Relaxed structures from a DFT study of a free-standing (111) film of 5 cation layers cut from monoclinic (P21/c) HfO2; with 4 × (O replaced by 2 F) on each face per 49 Å² cell

They can include metastable forms, forms that only their symmetry keeps from distorting, and reference structures, such as a clean host or a free molecule. Many lattices were held, and may come from another functional. Learned potentials proposed many of the starting structures, and made any amorphous part.

A film (16 F, 20 Hf and 32 O atoms), relaxed in r2SCAN+rVV10:
68
Lattice="7.2621 0 0 -3.1046 6.6914 0 0 0 29.4" pbc="T T F"
F 4.993 0.749 6.995
F 1.383 1.847 7.161
F 3.967 4.431 7.384
F -0.948 5.899 7.847
F -1.004 2.756 8.339
F 1.641 5.252 8.322
F 7.069 0.268 8.664
O 3.528 2.064 8.76
Hf 5.038 0.737 8.88
Hf 1.721 1.056 8.851
Hf 3.283 4.02 9.098
Hf -0.26 4.443 9.159
O 1.319 3.116 9.592
O 5.12 4.452 9.901
O 0.15 6.522 9.936
F 2.775 5.761 10.403
O 5.621 1.654 10.693
O 1.107 0.908 10.95
O 3.298 3.259 11.215
O -0.109 4.315 11.321
Hf 1.412 2.871 11.783
Hf 5.226 3.382 11.751
Hf 6.537 0.286 12.029
Hf -0.461 6.411 11.987
O -2.378 5.48 12.434
O 1.509 6.567 12.574
O -0.449 2.193 12.851
O 2.33 1.431 13.088
O 1.859 3.936 13.484
O 4.663 3.23 13.789
O -0.392 5.519 13.953
O 3.464 6.667 14.184
Hf 1.561 5.666 14.507
Hf -2.291 5.208 14.638
Hf 2.795 2.516 14.761
Hf 6.205 2.057 14.892
O 4.302 1.056 15.215
O 0.896 2.204 15.446
O 3.103 4.493 15.61
O -1.355 3.788 15.915
O -1.826 6.292 16.311
O 0.953 5.53 16.548
O 6.257 1.157 16.826
O 2.882 2.243 16.965
Hf 4.333 0.746 17.37
Hf 0.964 1.312 17.413
Hf 2.539 4.341 17.648
Hf -0.908 4.853 17.616
O 0.612 3.409 18.078
O 4.468 4.463 18.184
O 2.502 0.124 18.45
O 2.145 6.069 18.706
F 4.99 1.961 18.997
O 0.354 1.202 19.464
O 2.645 3.271 19.498
O -0.816 4.607 19.807
Hf 0.763 3.28 20.24
Hf 4.482 3.704 20.302
Hf 5.832 0.294 20.52
Hf -1.218 6.668 20.548
O 4.237 5.659 20.639
F 3.801 0.764 20.737
F -1.138 2.471 21.078
F 1.508 4.969 21.06
F 1.452 1.825 21.552
F 3.798 3.294 22.015
F -0.88 5.875 22.237
F 5.88 0.283 22.405

A film (16 F, 20 Hf and 32 O atoms), relaxed in r2SCAN+rVV10:
68
Lattice="7.2621 0 0 -3.1046 6.6914 0 0 0 30.8" pbc="T T F"
F 0.886 1.964 6.987
F 2.559 3.505 8.614
Hf 0.99 2.237 8.844
F -0.346 3.86 8.799
F 6.392 1.557 9.341
F 0.915 5.918 9.257
F 1.64 0.517 9.425
F 3.361 5.775 9.439
F 3.909 2.095 10.034
Hf 5.12 0.457 10.538
Hf 3.3 4.061 10.583
Hf -0.206 4.812 10.659
O 1.259 3.354 10.783
O 5.214 4.278 11.081
O 0.27 6.555 11.528
O 2.818 5.722 11.772
O 5.656 1.633 12.063
O 1.064 0.92 12.506
O 3.305 3.183 12.486
O -0.133 4.304 12.741
Hf 1.392 2.83 13.169
Hf 5.261 3.349 13.171
Hf 6.559 0.2 13.395
Hf -0.487 6.468 13.462
O -2.371 5.386 13.801
O 1.492 6.631 14.036
O -0.482 2.206 14.248
O 2.367 1.493 14.516
O 1.862 3.941 14.86
O 4.652 3.209 15.179
O -0.409 5.541 15.386
O 3.496 6.64 15.574
Hf 1.561 5.666 15.901
Hf -2.297 5.179 16.051
Hf 2.799 2.53 16.191
Hf 6.204 2.029 16.283
O 4.304 1.054 16.635
O 0.894 2.193 16.848
O 3.099 4.488 17.018
O -1.365 3.758 17.317
O -1.833 6.269 17.721
O 0.951 5.518 17.953
O 6.26 1.13 18.227
O 2.877 2.234 18.381
Hf 4.333 0.734 18.777
Hf 0.96 1.295 18.816
Hf -0.911 4.836 19.019
Hf 2.533 4.333 19.06
O 0.609 3.394 19.483
O 4.464 4.45 19.589
O 2.499 0.107 19.853
O 2.142 6.058 20.115
F 4.993 1.953 20.399
O 0.352 1.189 20.868
O 2.642 3.262 20.907
O -0.819 4.592 21.21
Hf 0.759 3.266 21.645
Hf 4.48 3.691 21.706
Hf 5.83 0.282 21.929
Hf -1.219 6.654 21.95
O 4.236 5.647 22.045
F 3.799 0.757 22.137
F -1.139 2.457 22.484
F 1.502 4.958 22.463
F 1.449 1.81 22.956
F 3.796 3.28 23.42
F -0.876 5.86 23.637
F 5.873 0.27 23.813

A film (16 F, 20 Hf and 32 O atoms), relaxed in r2SCAN+rVV10:
68
Lattice="7.2621 0 0 -3.1046 6.6914 0 0 0 29.3" pbc="T T F"
F 4.728 0.762 7.016
F 1.71 1.924 7.066
F 3.916 4.374 7.37
F -0.992 5.871 7.737
F -0.937 2.789 8.136
F 1.569 5.203 8.135
F -0.137 0.358 8.314
Hf 1.725 1.018 8.727
F 3.619 2.122 8.762
Hf 5.131 0.64 8.87
Hf -0.244 4.415 9.021
Hf 3.237 4.19 9.133
O 1.367 3.084 9.475
O 5.161 4.452 9.794
O 0.155 6.601 9.78
O 2.821 5.871 10.184
O 5.658 1.725 10.532
O 1.104 0.895 10.8
O 3.321 3.238 11.105
O -0.065 4.34 11.183
Hf 5.257 3.406 11.649
Hf 1.409 2.861 11.671
Hf 6.516 0.243 11.84
Hf -0.461 6.419 11.866
O -2.365 5.477 12.309
O 1.49 6.609 12.456
O -0.448 2.203 12.708
O 2.311 1.43 12.967
O 1.872 3.945 13.351
O 4.664 3.231 13.669
O -0.39 5.519 13.821
O 3.461 6.658 14.049
Hf 1.565 5.675 14.381
Hf -2.292 5.212 14.515
Hf 2.799 2.52 14.64
Hf 6.21 2.049 14.75
O 4.301 1.059 15.089
O 0.898 2.206 15.317
O 3.104 4.493 15.487
O -1.349 3.785 15.786
O -1.821 6.294 16.184
O 0.957 5.534 16.421
O 6.26 1.154 16.694
O 2.883 2.246 16.84
Hf 4.337 0.749 17.245
Hf 0.965 1.314 17.286
Hf 2.541 4.345 17.524
Hf -0.906 4.851 17.486
O 0.615 3.41 17.952
O 4.471 4.465 18.057
O 2.503 0.125 18.323
O 2.147 6.073 18.581
F 4.994 1.965 18.87
O 0.356 1.205 19.338
O 2.648 3.275 19.374
O -0.813 4.607 19.681
Hf 0.765 3.282 20.115
Hf 4.485 3.705 20.176
Hf 5.833 0.295 20.399
Hf -1.215 6.669 20.421
O 4.24 5.661 20.513
F 3.804 0.768 20.613
F 1.51 4.971 20.936
F -1.136 2.471 20.955
F 1.453 1.825 21.428
F 3.799 3.296 21.889
F -0.877 5.877 22.111
F 5.883 0.284 22.284
